Relaxed point defects in HfPt5Al (P4/mmm)

Each is one defect in a periodic cell, named by the atoms that it adds and removes. Nearby atoms may have rearranged, and its site needn't be the most stable one. Unless it was free, the lattice is the bulk crystal's, which may come from another functional.

One Hf vacancy (Al8Hf7Pt40), relaxed in r2SCAN:
55
Lattice="0 -7.9911 7.073 -7.9911 0 7.073 -15.9823 -15.9823 14.1461" pbc="T T T"
Pt -1.993 -3.995 5.059
Pt -3.995 -1.993 5.059
Hf -7.991 -7.991 7.073
Hf -3.972 -7.991 7.073
Pt -5.99 -5.99 7.073
Pt -1.988 -6.003 7.073
Hf -7.991 -3.972 7.073
Hf -3.996 -3.996 7.073
Pt -6.003 -1.988 7.073
Pt -7.991 -9.985 9.077
Pt -3.996 -9.984 9.087
Pt -9.985 -7.991 9.077
Pt -5.997 -7.991 9.077
Pt -7.991 -5.997 9.077
Pt -9.984 -3.996 9.087
Al -9.975 -9.975 10.626
Al -6.007 -9.975 10.626
Al -9.975 -6.007 10.626
Al -6.007 -6.007 10.626
Pt -9.984 -11.988 12.132
Pt -5.998 -11.988 12.132
Pt -11.988 -9.984 12.132
Pt -11.988 -5.998 12.132
Pt -7.991 -9.952 12.172
Pt -9.952 -7.991 12.172
Pt -6.03 -7.991 12.172
Pt -7.991 -6.03 12.172
Hf -12.01 -15.982 14.146
Pt -13.994 -13.994 14.146
Pt -9.993 -13.981 14.146
Hf -15.982 -12.01 14.146
Hf -11.987 -11.987 14.146
Pt -13.981 -9.993 14.146
Pt -9.979 -9.979 14.146
Pt -15.982 -17.943 16.12
Pt -17.943 -15.982 16.12
Pt -14.022 -15.982 16.12
Pt -15.982 -14.022 16.12
Pt -11.986 -17.975 16.16
Pt -11.986 -13.99 16.16
Pt -17.975 -11.986 16.16
Pt -13.99 -11.986 16.16
Al -17.966 -17.966 17.666
Al -13.999 -17.966 17.666
Al -17.966 -13.999 17.666
Al -13.999 -13.999 17.666
Pt -13.99 -19.977 19.205
Pt -15.982 -17.977 19.215
Pt -17.977 -15.982 19.215
Pt -13.988 -15.982 19.215
Pt -19.977 -13.99 19.205
Pt -15.982 -13.988 19.215
Pt -17.984 -17.984 21.219
Pt -19.979 -21.981 23.233
Pt -21.981 -19.979 23.233

One Pt vacancy (Al8Hf8Pt39), relaxed in r2SCAN:
55
Lattice="0 -7.9911 7.073 -7.9911 0 7.073 -15.9823 -15.9823 14.1461" pbc="T T T"
Al -1.998 -1.998 3.537
Pt -1.989 -3.999 5.068
Pt -3.999 -1.989 5.068
Pt -5.993 -5.993 7.073
Pt -7.988 -9.998 9.078
Pt -3.999 -9.998 9.078
Pt -9.998 -7.988 9.078
Pt -5.993 -7.992 9.069
Pt -7.992 -5.993 9.069
Pt -9.998 -3.999 9.078
Al -9.989 -9.989 10.61
Al -5.993 -9.989 10.61
Al -9.989 -5.993 10.61
Al -5.993 -5.993 10.61
Pt -9.998 -11.99 12.141
Pt -11.99 -9.998 12.141
Pt -7.988 -9.98 12.141
Pt -9.98 -7.988 12.141
Pt -5.993 -11.986 12.15
Pt -5.993 -7.969 12.164
Pt -11.986 -5.993 12.15
Pt -7.969 -5.993 12.164
Hf -15.952 -15.952 14.146
Hf -12.017 -15.952 14.146
Pt -10.008 -13.985 14.146
Hf -15.952 -12.017 14.146
Hf -12.017 -12.017 14.146
Hf -7.996 -11.982 14.146
Pt -13.985 -10.008 14.146
Pt -9.989 -9.989 14.146
Hf -11.982 -7.996 14.146
Pt -13.985 -15.96 16.128
Pt -15.96 -13.985 16.128
Pt -12.009 -13.985 16.128
Pt -13.985 -12.009 16.128
Pt -15.979 -17.971 16.151
Pt -11.99 -17.971 16.151
Pt -17.971 -15.979 16.151
Pt -17.971 -11.99 16.151
Al -13.985 -17.98 17.683
Al -17.98 -13.985 17.683
Al -13.985 -13.985 17.683
Pt -13.985 -20 19.237
Pt -15.979 -17.989 19.214
Pt -17.989 -15.979 19.214
Pt -13.985 -15.983 19.223
Pt -20 -13.985 19.237
Pt -15.983 -13.985 19.223
Pt -17.961 -21.976 21.219
Hf -19.973 -19.973 21.219
Pt -21.976 -17.961 21.219
Pt -17.98 -17.98 21.219
Hf -15.987 -15.987 21.219
Pt -19.977 -21.976 23.215
Pt -21.976 -19.977 23.215

One Al vacancy (Al7Hf8Pt40), relaxed in r2SCAN:
55
Lattice="0 -7.9911 7.073 -7.9911 0 7.073 -15.9823 -15.9823 14.1461" pbc="T T T"
Al -1.998 -1.998 3.537
Pt -1.997 -3.998 5.065
Pt -3.998 -1.997 5.065
Hf -4.005 -4.005 7.04
Pt -5.993 -5.993 7.06
Pt -1.998 -5.993 7.073
Pt -5.993 -1.998 7.073
Pt -7.989 -9.988 9.081
Pt -3.998 -9.988 9.081
Pt -9.988 -7.989 9.081
Pt -5.993 -7.993 9.075
Pt -7.993 -5.993 9.075
Pt -9.988 -3.998 9.081
Al -9.989 -9.989 10.61
Al -5.993 -10.008 10.61
Al -10.008 -5.993 10.61
Al -5.993 -5.993 10.61
Pt -9.989 -11.989 12.138
Pt -5.993 -12.041 12.091
Pt -11.989 -9.989 12.138
Pt -7.989 -9.988 12.138
Pt -9.988 -7.989 12.138
Pt -5.993 -7.993 12.144
Pt -12.041 -5.993 12.091
Pt -7.993 -5.993 12.144
Pt -9.989 -13.985 14.146
Hf -7.981 -11.996 14.113
Pt -13.985 -9.989 14.146
Pt -9.989 -9.989 14.146
Hf -11.996 -7.981 14.113
Hf -15.973 -15.973 14.179
Hf -11.996 -15.973 14.179
Pt -13.985 -13.985 14.159
Hf -15.973 -11.996 14.179
Hf -11.996 -11.996 14.179
Pt -15.98 -17.981 16.154
Pt -11.989 -17.981 16.154
Pt -17.981 -15.98 16.154
Pt -13.985 -15.928 16.201
Pt -15.928 -13.985 16.201
Pt -12.041 -13.985 16.201
Pt -17.981 -11.989 16.154
Pt -13.985 -12.041 16.201
Al -13.985 -17.961 17.683
Al -17.961 -13.985 17.683
Pt -13.985 -19.976 19.218
Pt -15.98 -17.981 19.211
Pt -17.981 -15.98 19.211
Pt -13.985 -15.928 19.165
Pt -19.976 -13.985 19.218
Pt -15.928 -13.985 19.165
Pt -17.98 -17.98 21.219
Hf -15.973 -15.973 21.186
Pt -19.976 -21.976 23.221
Pt -21.976 -19.976 23.221
